Relaxed structures: Bi(0001) on Ta-ended TaN(10−12) (tungsten carbide structure)

The metal film is strained to fit the substrate, and the learned potential PET-MAD placed it. DFT then relaxed the substrate's upper half and the film's two nearest planes, with the rest of the film rigid.

The strained film alone (36 Bi atoms), relaxed in r2SCAN+rVV10:
36
Lattice="-3.9441 -7.8549 0 9.1143 -7.8549 0 0 0 31.3586" pbc="T T F"
Bi 0.433 -8.004 15.031
Bi 2.938 -3.701 15.106
Bi 3.14 -13.657 15.427
Bi -0.386 -1.651 15.384
Bi 4.745 -9.771 15.653
Bi 1.579 -5.823 16.824
Bi -1.713 -9.176 16.897
Bi 1.125 -12.187 17.106
Bi 2.186 -9.269 17.158
Bi -0.831 -4.022 17.169
Bi 5.107 -12.268 17.302
Bi 6.79 -8.167 17.297
Bi 5.077 -14.966 20.045
Bi 2.696 -11.039 20.045
Bi 7.049 -11.039 20.045
Bi 0.315 -7.111 20.045
Bi 4.668 -7.111 20.045
Bi 2.287 -3.184 20.045
Bi 2.832 -13.657 21.658
Bi 0.451 -9.729 21.658
Bi 4.804 -9.73 21.658
Bi -1.929 -5.802 21.658
Bi 2.423 -5.802 21.658
Bi 0.043 -1.875 21.658
Bi 4.94 -12.348 24.056
Bi -1.793 -8.42 24.056
Bi 2.56 -8.42 24.056
Bi 6.912 -8.42 24.056
Bi 0.179 -4.493 24.056
Bi 4.532 -4.493 24.056
Bi 5.077 -14.966 25.669
Bi 2.696 -11.039 25.669
Bi 7.049 -11.039 25.669
Bi 0.315 -7.111 25.669
Bi 4.668 -7.111 25.669
Bi 2.287 -3.184 25.669

The substrate's slab alone (42 N and 42 Ta atoms), relaxed in r2SCAN+rVV10:
84
Lattice="-3.9441 -7.8549 0 9.1143 -7.8549 0 0 0 31.3586" pbc="T T F"
N 5.337 -14.154 5.5
N 6.652 -11.536 5.5
N 1.437 -8.918 5.5
N 7.967 -8.918 5.5
N 2.752 -6.3 5.5
N 4.067 -3.681 5.5
Ta 5.134 -12.413 6.269
Ta -0.081 -9.795 6.269
Ta 6.448 -9.795 6.269
Ta 1.234 -7.176 6.269
Ta 7.763 -7.176 6.269
Ta 2.548 -4.558 6.269
N 3.263 -11.473 6.782
N -1.952 -8.855 6.782
N 4.577 -8.855 6.782
N -0.637 -6.237 6.782
N 5.892 -6.237 6.782
N 0.678 -3.619 6.782
Ta 1.344 -12.149 7.394
Ta 2.659 -9.531 7.394
Ta -2.556 -6.913 7.394
Ta 3.973 -6.913 7.394
Ta -1.241 -4.294 7.394
Ta 0.074 -1.676 7.394
N 4.557 -13.762 8.01
N 5.872 -11.144 8.01
N 0.657 -8.526 8.01
N 7.186 -8.526 8.01
N 1.972 -5.907 8.01
N 3.287 -3.289 8.01
Ta 3.932 -11.81 8.775
Ta -1.282 -9.191 8.775
Ta 5.247 -9.191 8.775
Ta 0.033 -6.573 8.775
Ta 6.562 -6.573 8.775
Ta 1.347 -3.955 8.775
N 1.994 -10.837 9.154
N -3.22 -8.218 9.154
N 3.309 -8.218 9.154
N -1.906 -5.6 9.154
N 4.624 -5.6 9.154
N -0.591 -2.982 9.154
Ta 5.266 -14.119 9.999
Ta 6.58 -11.5 9.999
Ta 1.366 -8.882 9.999
Ta 7.895 -8.882 9.999
Ta 2.68 -6.264 9.999
Ta 3.995 -3.646 9.999
N 3.323 -13.143 10.458
N 4.638 -10.524 10.458
N -0.577 -7.906 10.458
N 5.952 -7.906 10.458
N 0.738 -5.288 10.458
N 2.052 -2.67 10.458
Ta 2.688 -11.185 11.257
Ta -2.527 -8.566 11.257
Ta 4.002 -8.566 11.257
Ta -1.212 -5.948 11.257
Ta 5.317 -5.948 11.257
Ta 0.102 -3.33 11.257
N 5.957 -12.827 11.679
N 0.742 -10.209 11.679
N 7.272 -10.209 11.679
N 2.057 -7.591 11.679
N 8.586 -7.591 11.679
N 3.372 -4.973 11.679
Ta 3.997 -13.482 12.565
Ta 5.311 -10.864 12.565
Ta 0.097 -8.245 12.565
Ta 6.626 -8.245 12.565
Ta 1.412 -5.627 12.565
Ta 2.726 -3.009 12.565
N 2.03 -12.494 12.856
N 3.345 -9.876 12.856
N -1.87 -7.257 12.856
N 4.659 -7.257 12.856
N -0.555 -4.639 12.856
N 0.76 -2.021 12.856
Ta 1.38 -10.533 13.657
Ta -3.835 -7.915 13.657
Ta 2.695 -7.915 13.657
Ta -2.52 -5.296 13.657
Ta 4.009 -5.296 13.657
Ta -1.205 -2.678 13.657

The strained film alone (36 Bi atoms), relaxed in r2SCAN+rVV10:
36
Lattice="-3.9441 -7.8549 0 9.1143 -7.8549 0 0 0 31.3586" pbc="T T F"
Bi -0.081 -9.895 15.671
Bi 4.272 -9.895 15.671
Bi -2.462 -5.968 15.671
Bi 1.891 -5.968 15.671
Bi 6.244 -5.968 15.671
Bi -0.49 -2.04 15.671
Bi 4.447 -12.477 17.316
Bi -2.286 -8.55 17.316
Bi 2.067 -8.55 17.316
Bi 6.42 -8.55 17.316
Bi -0.314 -4.622 17.316
Bi 4.039 -4.622 17.316
Bi 4.708 -14.977 19.89
Bi 2.327 -11.05 19.89
Bi 6.68 -11.05 19.89
Bi -0.053 -7.122 19.89
Bi 4.299 -7.122 19.89
Bi 1.919 -3.195 19.89
Bi 0.083 -9.741 21.503
Bi 4.436 -9.741 21.503
Bi -2.298 -5.813 21.503
Bi 2.055 -5.813 21.503
Bi 6.408 -5.813 21.503
Bi -0.326 -1.886 21.503
Bi 4.572 -12.359 23.901
Bi -2.162 -8.432 23.901
Bi 2.191 -8.432 23.901
Bi 6.544 -8.432 23.901
Bi -0.189 -4.504 23.901
Bi 4.163 -4.504 23.901
Bi 4.708 -14.977 25.514
Bi 2.327 -11.05 25.514
Bi 6.68 -11.05 25.514
Bi -0.053 -7.122 25.514
Bi 4.299 -7.122 25.514
Bi 1.919 -3.195 25.514
